Relaxed structures from a DFT study of the reaction N-SiH2I* + H → N-SiH2* + HI (ligand's removal by a hydrogen atom; following N-H* + SiH2I2 → N-SiH2I* + HI; the grafted Si is bonded to one NH of the surface) on β-Si3N4(0001) with 6.0 NH2 and 6.0 NH per nm²

They can include metastable forms, forms that only their symmetry keeps from distorting, and reference structures, such as a clean host or a free molecule. Many lattices were held, and may come from another functional. Learned potentials proposed many of the starting structures, and made any amorphous part.

A slab (47 H, 1 I, 69 N and 46 Si atoms, net moment 1 μB), relaxed in r2SCAN+rVV10 with the first 60 atoms held:
163
Lattice="13.1581 0 0 -6.5791 11.3953 0 0 0 25" pbc="T T F"
H 10.907 0.976 6
H 6.859 1.361 6
H 1.971 1.461 6
H 4.328 4.775 6
H 0.28 5.159 6
H 8.55 5.26 6
H -2.251 8.573 6
H 6.859 8.958 6
H 1.971 9.058 6
H 4.546 1.866 6.36
H -0.657 2.727 6.36
H 9.268 3.005 6.359
H -2.033 5.664 6.36
H 5.922 6.525 6.36
H 2.69 6.803 6.359
H 4.546 9.463 6.36
H -0.657 10.323 6.36
H -3.89 10.602 6.359
N 8.772 0 7.197
Si 10.487 0.212 7.197
Si 7.731 1.378 7.197
Si 1.52 2.207 7.197
N -0.203 2.392 7.197
N 4.609 2.426 7.197
N 8.752 2.779 7.197
N 2.193 3.798 7.197
Si 3.908 4.011 7.197
Si 1.152 5.177 7.197
Si 8.099 6.006 7.197
N -1.97 6.225 7.197
N 6.376 6.19 7.197
N 2.173 6.577 7.197
N -4.386 7.597 7.197
Si -2.672 7.809 7.197
Si 7.731 8.975 7.197
Si 1.52 9.804 7.197
N -0.203 9.989 7.197
N 4.609 10.023 7.197
N -4.406 10.375 7.197
N 4.386 0 8.649
N 10.985 1.02 8.649
N 1.97 1.372 8.649
N 6.782 1.406 8.649
Si 5.059 1.591 8.649
Si -1.152 2.42 8.649
Si 9.251 3.586 8.649
N -2.193 3.798 8.649
N 4.406 4.818 8.649
N 0.203 5.205 8.649
N 8.549 5.171 8.649
Si -1.52 5.39 8.649
Si 5.427 6.218 8.649
Si 2.672 7.384 8.649
N 4.386 7.597 8.649
N -2.173 8.617 8.649
N 1.97 8.969 8.649
N 6.782 9.003 8.649
Si 5.059 9.188 8.649
Si -1.152 10.017 8.649
Si -3.908 11.183 8.649
Si 10.492 0.201 10.102
Si 7.737 1.391 10.104
Si 1.505 2.207 10.102
N -0.22 2.391 10.094
N 4.62 2.413 10.095
N 8.759 2.792 10.093
N 2.192 3.798 10.132
Si 3.914 3.998 10.102
Si 1.158 5.188 10.102
Si 8.086 6.007 10.102
N -1.962 6.212 10.094
N 6.361 6.19 10.094
N 2.182 6.59 10.094
N -4.386 7.598 10.131
Si -2.664 7.798 10.103
Si 7.739 8.988 10.102
Si 1.503 9.804 10.101
N -0.22 9.988 10.096
N 4.616 10.01 10.094
N -4.4 10.391 10.095
N 2.192 11.393 10.135
N 4.384 0.001 11.644
N 10.989 1.001 11.556
N 1.95 1.377 11.556
N 6.798 1.42 11.559
Si 5.078 1.587 11.558
Si -1.165 2.408 11.555
Si 9.246 3.602 11.554
N -2.193 3.798 11.642
N 4.41 4.803 11.555
N 0.215 5.223 11.556
N 8.531 5.175 11.554
Si -1.506 5.385 11.555
Si 5.419 6.205 11.555
Si 2.673 7.399 11.551
N 4.389 7.599 11.648
N -2.168 8.599 11.557
N 1.949 8.97 11.558
N 6.796 9.017 11.556
Si 5.079 9.186 11.553
Si -1.167 10.006 11.556
Si -3.914 11.2 11.558
N -0.157 2.427 12.933
N 4.563 2.453 12.937
N 8.756 2.724 12.933
N -2.02 6.249 12.935
N 6.423 6.218 12.936
N 2.195 6.511 12.939
N -0.16 10.024 12.936
N 4.562 10.056 12.932
N -4.405 10.322 12.939
Si 10.477 0.236 13.025
Si 7.72 1.37 13.03
Si 1.536 2.21 13.019
Si 3.899 4.021 13.016
Si 1.142 5.156 13.018
Si 8.118 6.005 13.02
Si -2.682 7.822 13.021
Si 7.725 8.96 13.019
Si 1.529 9.822 13.008
N 8.772 0.001 13.2
N 2.194 3.799 13.18
N 8.77 7.596 13.181
H 4.159 1.817 13.627
H 9.507 2.69 13.623
H -0.499 3.101 13.62
H -2.434 5.616 13.621
H 2.992 6.389 13.571
H 6.084 6.897 13.619
H 4.214 9.415 13.64
H -3.647 10.281 13.623
H -0.514 10.685 13.631
H 1.829 7.894 14.205
N 10.922 1.146 14.418
N 6.727 1.316 14.428
N 2.091 1.38 14.425
N 4.333 4.939 14.416
N 0.144 5.105 14.423
N 8.678 5.172 14.424
N -2.242 8.717 14.426
N 2.001 8.89 14.396
N 6.718 8.895 14.426
H 1.8 0.423 14.566
H 11.9 1.36 14.556
H 6.046 2.042 14.589
H 8.363 4.223 14.569
H 5.314 5.145 14.552
H -0.528 5.849 14.552
H -1.269 8.935 14.591
H 6.1 9.68 14.583
H -2.17 11.355 15.237
H 10.471 0.867 15.278
H 7.122 0.955 15.286
H 2.067 1.91 15.286
H 3.896 4.632 15.275
H 0.633 4.895 15.283
H 8.644 5.71 15.28
H -2.699 8.439 15.285
H 7.218 8.657 15.274
Si 2.246 9.281 16.016
H 3.152 10.436 16.189
H 2.743 8.101 16.755
I 0.188 9.961 17.251

A slab (47 H, 1 I, 69 N and 46 Si atoms, net moment 1 μB), relaxed in r2SCAN+rVV10 with the first 60 atoms held:
163
Lattice="13.1581 0 0 -6.5791 11.3953 0 0 0 25" pbc="T T F"
H 10.907 0.976 6
H 6.859 1.361 6
H 1.971 1.461 6
H 4.328 4.775 6
H 0.28 5.159 6
H 8.55 5.26 6
H -2.251 8.573 6
H 6.859 8.958 6
H 1.971 9.058 6
H 4.546 1.866 6.36
H -0.657 2.727 6.36
H 9.268 3.005 6.359
H -2.033 5.664 6.36
H 5.922 6.525 6.36
H 2.69 6.803 6.359
H 4.546 9.463 6.36
H -0.657 10.323 6.36
H -3.89 10.602 6.359
N 8.772 0 7.197
Si 10.487 0.212 7.197
Si 7.731 1.378 7.197
Si 1.52 2.207 7.197
N -0.203 2.392 7.197
N 4.609 2.426 7.197
N 8.752 2.779 7.197
N 2.193 3.798 7.197
Si 3.908 4.011 7.197
Si 1.152 5.177 7.197
Si 8.099 6.006 7.197
N -1.97 6.225 7.197
N 6.376 6.19 7.197
N 2.173 6.577 7.197
N -4.386 7.597 7.197
Si -2.672 7.809 7.197
Si 7.731 8.975 7.197
Si 1.52 9.804 7.197
N -0.203 9.989 7.197
N 4.609 10.023 7.197
N -4.406 10.375 7.197
N 4.386 0 8.649
N 10.985 1.02 8.649
N 1.97 1.372 8.649
N 6.782 1.406 8.649
Si 5.059 1.591 8.649
Si -1.152 2.42 8.649
Si 9.251 3.586 8.649
N -2.193 3.798 8.649
N 4.406 4.818 8.649
N 0.203 5.205 8.649
N 8.549 5.171 8.649
Si -1.52 5.39 8.649
Si 5.427 6.218 8.649
Si 2.672 7.384 8.649
N 4.386 7.597 8.649
N -2.173 8.617 8.649
N 1.97 8.969 8.649
N 6.782 9.003 8.649
Si 5.059 9.188 8.649
Si -1.152 10.017 8.649
Si -3.908 11.183 8.649
Si 10.492 0.201 10.102
Si 7.737 1.39 10.104
Si 1.505 2.207 10.102
N -0.22 2.39 10.094
N 4.619 2.414 10.095
N 8.76 2.791 10.093
N 2.192 3.799 10.132
Si 3.914 3.998 10.102
Si 1.158 5.188 10.102
Si 8.086 6.007 10.102
N -1.962 6.212 10.093
N 6.361 6.19 10.094
N 2.182 6.59 10.094
N -4.386 7.598 10.131
Si -2.665 7.798 10.103
Si 7.739 8.988 10.101
Si 1.504 9.804 10.101
N -0.22 9.988 10.096
N 4.617 10.01 10.095
N -4.4 10.39 10.095
N 2.192 11.393 10.135
N 4.384 0.001 11.644
N 10.989 1.001 11.556
N 1.949 1.377 11.556
N 6.798 1.419 11.559
Si 5.079 1.586 11.557
Si -1.165 2.408 11.554
Si 9.246 3.602 11.553
N -2.193 3.799 11.641
N 4.41 4.803 11.555
N 0.215 5.224 11.556
N 8.531 5.175 11.554
Si -1.506 5.386 11.555
Si 5.419 6.205 11.555
Si 2.673 7.399 11.551
N 4.389 7.599 11.649
N -2.169 8.599 11.557
N 1.948 8.97 11.558
N 6.797 9.017 11.556
Si 5.079 9.186 11.554
Si -1.168 10.006 11.556
Si -3.913 11.2 11.557
N -0.158 2.428 12.932
N 4.563 2.452 12.936
N 8.757 2.724 12.932
N -2.02 6.249 12.934
N 6.423 6.219 12.937
N 2.194 6.511 12.939
N -0.162 10.023 12.936
N 4.561 10.056 12.933
N -4.406 10.324 12.938
Si 10.476 0.236 13.025
Si 7.721 1.37 13.03
Si 1.535 2.21 13.019
Si 3.899 4.02 13.017
Si 1.142 5.156 13.018
Si 8.118 6.005 13.02
Si -2.682 7.822 13.022
Si 7.726 8.96 13.019
Si 1.527 9.821 13.009
N 8.771 0 13.2
N 2.194 3.798 13.181
N 8.771 7.596 13.181
H 4.172 1.815 13.631
H 9.508 2.69 13.622
H -0.5 3.102 13.619
H -2.434 5.616 13.62
H 2.99 6.391 13.573
H 6.084 6.898 13.619
H 4.211 9.414 13.639
H -3.652 10.293 13.627
H -0.52 10.677 13.634
H 1.823 7.894 14.206
N 10.921 1.146 14.418
N 6.732 1.322 14.429
N 2.081 1.38 14.428
N 4.333 4.938 14.416
N 0.144 5.105 14.424
N 8.678 5.172 14.423
N -2.242 8.714 14.428
N 1.996 8.89 14.398
N 6.72 8.896 14.427
H 1.783 0.425 14.572
H 11.898 1.361 14.554
H 6.054 2.05 14.595
H 8.364 4.222 14.568
H 5.314 5.144 14.55
H -0.527 5.85 14.551
H -1.27 8.931 14.6
H 6.099 9.679 14.583
H -2.205 11.382 15.047
H 7.117 0.946 15.284
H 10.471 0.865 15.278
H 2.066 1.913 15.287
H 3.9 4.626 15.276
H 0.634 4.897 15.284
H 8.646 5.709 15.28
H -2.71 8.45 15.285
H 7.218 8.656 15.275
Si 2.252 9.282 16.016
H 3.178 10.423 16.18
H 2.734 8.096 16.756
I 0.21 10.005 17.254

A slab (47 H, 1 I, 69 N and 46 Si atoms, net moment 1 μB), relaxed in r2SCAN+rVV10 with the first 60 atoms held:
163
Lattice="13.1581 0 0 -6.5791 11.3953 0 0 0 25" pbc="T T F"
H 10.907 0.976 6
H 6.859 1.361 6
H 1.971 1.461 6
H 4.328 4.775 6
H 0.28 5.159 6
H 8.55 5.26 6
H -2.251 8.573 6
H 6.859 8.958 6
H 1.971 9.058 6
H 4.546 1.866 6.36
H -0.657 2.727 6.36
H 9.268 3.005 6.359
H -2.033 5.664 6.36
H 5.922 6.525 6.36
H 2.69 6.803 6.359
H 4.546 9.463 6.36
H -0.657 10.323 6.36
H -3.89 10.602 6.359
N 8.772 0 7.197
Si 10.487 0.212 7.197
Si 7.731 1.378 7.197
Si 1.52 2.207 7.197
N -0.203 2.392 7.197
N 4.609 2.426 7.197
N 8.752 2.779 7.197
N 2.193 3.798 7.197
Si 3.908 4.011 7.197
Si 1.152 5.177 7.197
Si 8.099 6.006 7.197
N -1.97 6.225 7.197
N 6.376 6.19 7.197
N 2.173 6.577 7.197
N -4.386 7.597 7.197
Si -2.672 7.809 7.197
Si 7.731 8.975 7.197
Si 1.52 9.804 7.197
N -0.203 9.989 7.197
N 4.609 10.023 7.197
N -4.406 10.375 7.197
N 4.386 0 8.649
N 10.985 1.02 8.649
N 1.97 1.372 8.649
N 6.782 1.406 8.649
Si 5.059 1.591 8.649
Si -1.152 2.42 8.649
Si 9.251 3.586 8.649
N -2.193 3.798 8.649
N 4.406 4.818 8.649
N 0.203 5.205 8.649
N 8.549 5.171 8.649
Si -1.52 5.39 8.649
Si 5.427 6.218 8.649
Si 2.672 7.384 8.649
N 4.386 7.597 8.649
N -2.173 8.617 8.649
N 1.97 8.969 8.649
N 6.782 9.003 8.649
Si 5.059 9.188 8.649
Si -1.152 10.017 8.649
Si -3.908 11.183 8.649
Si 10.493 0.201 10.103
Si 7.738 1.39 10.102
Si 1.505 2.208 10.102
N -0.22 2.392 10.095
N 4.617 2.414 10.094
N 8.76 2.792 10.095
N 2.192 3.799 10.131
Si 3.913 3.999 10.102
Si 1.158 5.189 10.102
Si 8.087 6.007 10.102
N -1.961 6.212 10.095
N 6.362 6.189 10.093
N 2.183 6.59 10.094
N -4.386 7.598 10.13
Si -2.664 7.798 10.103
Si 7.738 8.988 10.102
Si 1.505 9.804 10.1
N -0.219 9.989 10.094
N 4.617 10.01 10.095
N -4.4 10.391 10.094
N 2.193 11.394 10.132
N 4.383 0.002 11.644
N 10.991 1.001 11.557
N 1.95 1.378 11.555
N 6.794 1.42 11.555
Si 5.075 1.588 11.555
Si -1.163 2.408 11.557
Si 9.247 3.603 11.556
N -2.192 3.799 11.647
N 4.413 4.801 11.555
N 0.217 5.224 11.558
N 8.533 5.176 11.556
Si -1.504 5.387 11.557
Si 5.421 6.205 11.555
Si 2.673 7.398 11.552
N 4.39 7.596 11.647
N -2.168 8.601 11.555
N 1.95 8.968 11.556
N 6.796 9.018 11.557
Si 5.077 9.184 11.556
Si -1.168 10.008 11.553
Si -3.915 11.201 11.556
N -0.156 2.423 12.937
N 4.57 2.452 12.938
N 8.752 2.726 12.937
N 6.426 6.22 12.936
N -2.015 6.254 12.937
N 2.196 6.515 12.942
N -0.16 10.029 12.929
N 4.556 10.05 12.935
N -4.405 10.324 12.937
Si 10.476 0.231 13.024
Si 7.721 1.366 13.018
Si 1.538 2.209 13.02
Si 3.902 4.021 13.017
Si 1.147 5.158 13.019
Si 8.121 6.009 13.02
Si -2.678 7.827 13.023
Si 7.725 8.961 13.02
Si 1.53 9.82 13.006
N 8.77 0.003 13.179
N 2.197 3.798 13.179
N -4.384 7.6 13.183
H 4.147 1.819 13.62
H 9.509 2.677 13.622
H -0.497 3.099 13.623
H -2.431 5.622 13.623
H 2.99 6.399 13.579
H 6.086 6.901 13.618
H 4.196 9.415 13.645
H -3.645 10.278 13.618
H -0.507 10.689 13.624
H 1.856 7.927 14.265
N 10.915 1.135 14.425
N 6.728 1.302 14.436
N 2.111 1.379 14.417
N 4.337 4.935 14.418
N 0.147 5.099 14.424
N 8.684 5.177 14.424
N -2.238 8.733 14.424
N 2.002 8.93 14.42
N 6.721 8.892 14.426
H 1.816 0.425 14.57
H 11.895 1.347 14.554
H 6.095 2.081 14.577
H 8.377 4.224 14.563
H 5.317 5.148 14.551
H -0.523 5.846 14.553
H -1.26 8.926 14.591
H 6.083 9.662 14.58
H 10.49 0.798 15.28
H 7.254 1.106 15.281
H 2.118 1.911 15.277
H 3.905 4.625 15.278
H 0.64 4.892 15.283
H 8.641 5.711 15.281
H -2.708 8.466 15.278
H 7.215 8.655 15.277
Si 1.91 9.439 16.054
H 2.67 10.711 16.25
H 2.513 8.384 16.923
I 4.657 0.287 17.02
H 4.206 0.242 18.573

A slab (47 H, 1 I, 69 N and 46 Si atoms, net moment 1 μB), relaxed in r2SCAN+rVV10 with the first 60 atoms held:
163
Lattice="13.1581 0 0 -6.5791 11.3953 0 0 0 25" pbc="T T F"
H 10.907 0.976 6
H 6.859 1.361 6
H 1.971 1.461 6
H 4.328 4.775 6
H 0.28 5.159 6
H 8.55 5.26 6
H -2.251 8.573 6
H 6.859 8.958 6
H 1.971 9.058 6
H 4.546 1.866 6.36
H -0.657 2.727 6.36
H 9.268 3.005 6.359
H -2.033 5.664 6.36
H 5.922 6.525 6.36
H 2.69 6.803 6.359
H 4.546 9.463 6.36
H -0.657 10.323 6.36
H -3.89 10.602 6.359
N 8.772 0 7.197
Si 10.487 0.212 7.197
Si 7.731 1.378 7.197
Si 1.52 2.207 7.197
N -0.203 2.392 7.197
N 4.609 2.426 7.197
N 8.752 2.779 7.197
N 2.193 3.798 7.197
Si 3.908 4.011 7.197
Si 1.152 5.177 7.197
Si 8.099 6.006 7.197
N -1.97 6.225 7.197
N 6.376 6.19 7.197
N 2.173 6.577 7.197
N -4.386 7.597 7.197
Si -2.672 7.809 7.197
Si 7.731 8.975 7.197
Si 1.52 9.804 7.197
N -0.203 9.989 7.197
N 4.609 10.023 7.197
N -4.406 10.375 7.197
N 4.386 0 8.649
N 10.985 1.02 8.649
N 1.97 1.372 8.649
N 6.782 1.406 8.649
Si 5.059 1.591 8.649
Si -1.152 2.42 8.649
Si 9.251 3.586 8.649
N -2.193 3.798 8.649
N 4.406 4.818 8.649
N 0.203 5.205 8.649
N 8.549 5.171 8.649
Si -1.52 5.39 8.649
Si 5.427 6.218 8.649
Si 2.672 7.384 8.649
N 4.386 7.597 8.649
N -2.173 8.617 8.649
N 1.97 8.969 8.649
N 6.782 9.003 8.649
Si 5.059 9.188 8.649
Si -1.152 10.017 8.649
Si -3.908 11.183 8.649
Si 10.493 0.201 10.102
Si 7.738 1.391 10.103
Si 1.505 2.208 10.101
N -0.219 2.392 10.095
N 4.617 2.413 10.095
N 8.76 2.792 10.094
N 2.192 3.799 10.132
Si 3.914 3.998 10.102
Si 1.158 5.189 10.102
Si 8.086 6.007 10.102
N -1.961 6.212 10.094
N 6.361 6.189 10.094
N 2.183 6.59 10.094
N -4.386 7.598 10.13
Si -2.665 7.798 10.102
Si 7.738 8.988 10.102
Si 1.505 9.804 10.101
N -0.219 9.988 10.094
N 4.616 10.01 10.095
N -4.401 10.391 10.094
N 2.192 11.394 10.132
N 4.383 0.001 11.644
N 10.991 1.001 11.557
N 1.952 1.377 11.555
N 6.795 1.423 11.555
Si 5.077 1.586 11.555
Si -1.165 2.409 11.556
Si 9.246 3.604 11.556
N -2.193 3.8 11.645
N 4.412 4.8 11.557
N 0.217 5.225 11.558
N 8.533 5.177 11.555
Si -1.505 5.387 11.557
Si 5.42 6.205 11.556
Si 2.673 7.398 11.553
N 4.39 7.596 11.647
N -2.169 8.6 11.555
N 1.949 8.968 11.557
N 6.795 9.019 11.556
Si 5.077 9.184 11.556
Si -1.168 10.007 11.553
Si -3.914 11.199 11.555
N -0.157 2.427 12.936
N 4.561 2.449 12.937
N 8.753 2.728 12.936
N 6.425 6.22 12.937
N -2.016 6.253 12.938
N 2.196 6.516 12.944
N -0.162 10.027 12.93
N 4.556 10.051 12.935
N -4.407 10.326 12.938
Si 10.475 0.232 13.023
Si 7.721 1.37 13.023
Si 1.536 2.213 13.013
Si 3.901 4.02 13.019
Si 1.146 5.16 13.02
Si 8.12 6.009 13.02
Si -2.68 7.827 13.022
Si 7.725 8.962 13.02
Si 1.529 9.821 13.005
N 8.77 0.003 13.179
N 2.195 3.799 13.181
N -4.386 7.6 13.182
H 4.16 1.816 13.629
H 9.506 2.684 13.624
H -0.497 3.107 13.618
H -2.435 5.621 13.622
H 2.989 6.401 13.582
H 6.085 6.899 13.619
H 4.196 9.416 13.645
H -3.645 10.274 13.617
H -0.505 10.7 13.618
H 1.847 7.93 14.27
N 10.914 1.137 14.422
N 6.727 1.292 14.425
N 2.075 1.372 14.434
N 4.338 4.93 14.421
N 0.146 5.102 14.426
N 8.682 5.177 14.424
N -2.246 8.734 14.42
N 1.996 8.933 14.422
N 6.722 8.895 14.427
H 1.721 0.427 14.536
H -0.527 5.847 14.549
H 11.892 1.352 14.553
H 6.064 2.032 14.602
H 8.371 4.226 14.566
H 5.318 5.141 14.552
H -1.276 8.96 14.587
H 6.081 9.661 14.58
H 10.484 0.811 15.279
H 7.175 0.975 15.275
H 1.909 1.905 15.281
H 3.909 4.612 15.281
H 0.643 4.908 15.286
H 8.642 5.714 15.28
H -2.722 8.485 15.277
H 7.216 8.66 15.278
Si 1.91 9.448 16.053
H 2.693 10.706 16.25
I 4.046 0.292 16.912
H 2.483 8.384 16.929
H -1.978 11.338 18.393

A slab (46 H, 69 N and 46 Si atoms, net moment 1 μB), relaxed in r2SCAN+rVV10 with the first 60 atoms held:
161
Lattice="13.1581 0 0 -6.5791 11.3953 0 0 0 25" pbc="T T F"
H 10.907 0.976 6
H 6.859 1.361 6
H 1.971 1.461 6
H 4.328 4.775 6
H 0.28 5.159 6
H 8.55 5.26 6
H -2.251 8.573 6
H 6.859 8.958 6
H 1.971 9.058 6
H 4.546 1.866 6.36
H -0.657 2.727 6.36
H 9.268 3.005 6.359
H -2.033 5.664 6.36
H 5.922 6.525 6.36
H 2.69 6.803 6.359
H 4.546 9.463 6.36
H -0.657 10.323 6.36
H -3.89 10.602 6.359
N 8.772 0 7.197
Si 10.487 0.212 7.197
Si 7.731 1.378 7.197
Si 1.52 2.207 7.197
N -0.203 2.392 7.197
N 4.609 2.426 7.197
N 8.752 2.779 7.197
N 2.193 3.798 7.197
Si 3.908 4.011 7.197
Si 1.152 5.177 7.197
Si 8.099 6.006 7.197
N -1.97 6.225 7.197
N 6.376 6.19 7.197
N 2.173 6.577 7.197
N -4.386 7.597 7.197
Si -2.672 7.809 7.197
Si 7.731 8.975 7.197
Si 1.52 9.804 7.197
N -0.203 9.989 7.197
N 4.609 10.023 7.197
N -4.406 10.375 7.197
N 4.386 0 8.649
N 10.985 1.02 8.649
N 1.97 1.372 8.649
N 6.782 1.406 8.649
Si 5.059 1.591 8.649
Si -1.152 2.42 8.649
Si 9.251 3.586 8.649
N -2.193 3.798 8.649
N 4.406 4.818 8.649
N 0.203 5.205 8.649
N 8.549 5.171 8.649
Si -1.52 5.39 8.649
Si 5.427 6.218 8.649
Si 2.672 7.384 8.649
N 4.386 7.597 8.649
N -2.173 8.617 8.649
N 1.97 8.969 8.649
N 6.782 9.003 8.649
Si 5.059 9.188 8.649
Si -1.152 10.017 8.649
Si -3.908 11.183 8.649
Si 10.49 0.201 10.102
Si 7.741 1.392 10.103
Si 1.51 2.206 10.098
N -0.212 2.401 10.089
N 4.62 2.416 10.098
N 8.764 2.792 10.093
N 2.191 3.801 10.119
Si 3.912 3.997 10.097
Si 1.156 5.183 10.095
Si 8.089 6.012 10.101
N -1.958 6.216 10.094
N 6.357 6.194 10.095
N 2.18 6.592 10.123
N -4.382 7.6 10.121
Si -2.662 7.804 10.106
Si 7.74 8.985 10.101
Si 1.498 9.808 10.094
N -0.22 9.987 10.094
N 4.609 10.004 10.096
N -4.395 10.384 10.09
N 2.191 11.391 10.123
N 10.986 1.017 11.539
N 1.977 1.373 11.536
Si -1.161 2.411 11.544
N 4.386 4.819 11.549
N 0.207 5.223 11.55
N 8.537 5.183 11.548
N 6.79 8.998 11.546
N 6.804 1.428 11.554
Si 5.088 1.583 11.558
Si 9.246 3.611 11.553
N -2.19 3.803 11.643
Si -1.525 5.395 11.561
Si 5.421 6.209 11.559
Si 2.665 7.43 11.562
N -2.155 8.6 11.56
N 1.936 8.976 11.562
Si 5.08 9.194 11.561
Si -1.153 10.006 11.567
Si -3.905 11.19 11.552
N -2.185 11.394 11.647
N 4.373 7.596 11.682
N -0.131 2.39 12.902
N 4.611 2.456 12.948
N 8.737 2.769 12.941
N 6.419 6.204 12.94
N -0.128 10.037 12.939
N 4.588 10.089 12.923
N -4.429 10.331 12.926
Si 10.504 0.266 13.026
Si 7.721 1.405 13.031
Si 1.557 2.163 13.015
Si 3.924 4.003 13.005
Si 1.085 5.015 13.002
Si 8.118 6.004 13.024
N -2.015 6.258 12.953
Si -2.69 7.839 13.03
Si 7.715 8.96 13.021
Si 1.573 9.892 13
N 8.797 0.062 13.14
N 2.22 3.765 13.118
N 2.131 6.533 13.081
N 8.765 7.596 13.148
H 3.038 6.196 13.515
H -2.495 5.632 13.608
H 6.091 6.892 13.622
H -3.693 10.303 13.635
H -0.48 10.703 13.631
H 4.233 1.828 13.66
H -0.579 2.807 13.711
H 9.462 2.778 13.659
H 4.323 9.469 13.682
N 2.148 8.987 14.348
N 10.936 1.144 14.441
N 6.753 1.278 14.445
N 2.124 1.388 14.431
N 0.197 5.006 14.449
N 4.239 5.011 14.37
N 8.705 5.204 14.431
H 0.034 7.502 14.428
N -2.309 8.783 14.415
N 6.719 8.865 14.425
Si 1.488 7.436 14.548
H 5.197 5.274 14.562
H -0.686 5.469 14.59
H -1.35 9.023 14.612
H 1.807 0.455 14.654
H 6.124 2.029 14.69
H 8.355 4.281 14.651
H 6.158 9.668 14.679
H 11.9 1.145 14.751
H 2.498 9.501 15.15
H 10.329 0.986 15.24
H 0.483 4.414 15.218
H 3.77 4.73 15.227
H 7.194 8.511 15.249
H 7.243 0.945 15.269
H 2.178 1.959 15.269
H 8.722 5.78 15.266
H -2.801 8.532 15.264
H 2.02 6.777 15.752

A slab (46 H, 69 N and 46 Si atoms, net moment 1 μB), relaxed in r2SCAN+rVV10 with the first 60 atoms held:
161
Lattice="13.1581 0 0 -6.5791 11.3953 0 0 0 25" pbc="T T F"
H 10.907 0.976 6
H 6.859 1.361 6
H 1.971 1.461 6
H 4.328 4.775 6
H 0.28 5.159 6
H 8.55 5.26 6
H -2.251 8.573 6
H 6.859 8.958 6
H 1.971 9.058 6
H 4.546 1.866 6.36
H -0.657 2.727 6.36
H 9.268 3.005 6.359
H -2.033 5.664 6.36
H 5.922 6.525 6.36
H 2.69 6.803 6.359
H 4.546 9.463 6.36
H -0.657 10.323 6.36
H -3.89 10.602 6.359
N 8.772 0 7.197
Si 10.487 0.212 7.197
Si 7.731 1.378 7.197
Si 1.52 2.207 7.197
N -0.203 2.392 7.197
N 4.609 2.426 7.197
N 8.752 2.779 7.197
N 2.193 3.798 7.197
Si 3.908 4.011 7.197
Si 1.152 5.177 7.197
Si 8.099 6.006 7.197
N -1.97 6.225 7.197
N 6.376 6.19 7.197
N 2.173 6.577 7.197
N -4.386 7.597 7.197
Si -2.672 7.809 7.197
Si 7.731 8.975 7.197
Si 1.52 9.804 7.197
N -0.203 9.989 7.197
N 4.609 10.023 7.197
N -4.406 10.375 7.197
N 4.386 0 8.649
N 10.985 1.02 8.649
N 1.97 1.372 8.649
N 6.782 1.406 8.649
Si 5.059 1.591 8.649
Si -1.152 2.42 8.649
Si 9.251 3.586 8.649
N -2.193 3.798 8.649
N 4.406 4.818 8.649
N 0.203 5.205 8.649
N 8.549 5.171 8.649
Si -1.52 5.39 8.649
Si 5.427 6.218 8.649
Si 2.672 7.384 8.649
N 4.386 7.597 8.649
N -2.173 8.617 8.649
N 1.97 8.969 8.649
N 6.782 9.003 8.649
Si 5.059 9.188 8.649
Si -1.152 10.017 8.649
Si -3.908 11.183 8.649
Si 10.493 0.2 10.102
Si 7.738 1.391 10.103
Si 1.505 2.208 10.102
N -0.22 2.391 10.094
N 4.618 2.413 10.095
N 8.76 2.792 10.094
N 2.193 3.799 10.132
Si 3.914 3.998 10.101
Si 1.158 5.188 10.102
Si 8.086 6.007 10.102
N -1.962 6.212 10.094
N 6.361 6.19 10.094
N 2.182 6.589 10.094
N -4.386 7.597 10.132
Si -2.665 7.798 10.102
Si 7.739 8.988 10.102
Si 1.505 9.804 10.1
N -0.219 9.988 10.094
N 4.617 10.01 10.095
N -4.4 10.39 10.094
N 2.193 11.394 10.134
N 4.384 0.002 11.643
N 10.99 1.001 11.557
N 1.951 1.377 11.556
N 6.796 1.42 11.557
Si 5.077 1.587 11.556
Si -1.163 2.408 11.556
Si 9.245 3.601 11.556
N -2.194 3.798 11.646
N 4.412 4.801 11.555
N 0.216 5.223 11.556
N 8.532 5.175 11.556
Si -1.506 5.386 11.556
Si 5.419 6.205 11.555
Si 2.672 7.398 11.552
N 4.389 7.597 11.648
N -2.168 8.6 11.556
N 1.95 8.969 11.556
N 6.796 9.018 11.556
Si 5.077 9.185 11.555
Si -1.167 10.007 11.553
Si -3.913 11.2 11.556
N -0.155 2.426 12.935
N 4.566 2.452 12.938
N 8.752 2.725 12.937
N 6.424 6.22 12.936
N -2.017 6.252 12.937
N 2.192 6.515 12.941
N -0.161 10.026 12.932
N 4.557 10.051 12.935
N -4.404 10.323 12.938
Si 10.477 0.232 13.024
Si 7.72 1.366 13.026
Si 1.538 2.209 13.019
Si 3.901 4.021 13.017
Si 1.145 5.157 13.017
Si 8.119 6.007 13.019
Si -2.68 7.825 13.021
Si 7.725 8.961 13.019
Si 1.53 9.819 13.006
N 8.771 0 13.188
N 2.196 3.799 13.181
N -4.385 7.598 13.183
H 4.151 1.818 13.623
H 9.507 2.68 13.623
H -0.496 3.103 13.619
H -2.437 5.619 13.62
H 2.984 6.404 13.581
H 6.085 6.901 13.617
H 4.2 9.415 13.644
H -3.643 10.274 13.618
H -0.502 10.7 13.618
H 1.819 7.922 14.27
N 10.918 1.143 14.419
N 6.723 1.286 14.428
N 2.101 1.377 14.423
N 4.336 4.938 14.416
N 0.144 5.099 14.423
N 8.68 5.175 14.424
N -2.241 8.729 14.425
N 1.996 8.921 14.415
N 6.721 8.892 14.426
H 11.899 1.356 14.544
H -0.529 5.843 14.548
H 1.795 0.422 14.553
H 6.055 2.025 14.596
H 8.371 4.223 14.563
H 5.316 5.147 14.552
H -1.264 8.942 14.572
H 6.084 9.662 14.583
H 10.494 0.819 15.278
H 7.181 0.982 15.277
H 2.038 1.908 15.282
H 3.897 4.635 15.276
H 0.639 4.901 15.283
H 8.633 5.71 15.281
H -2.686 8.425 15.281
H 7.213 8.648 15.276
Si 2.059 9.434 16.047
H 3.064 10.524 16.233
H 2.46 8.273 16.894
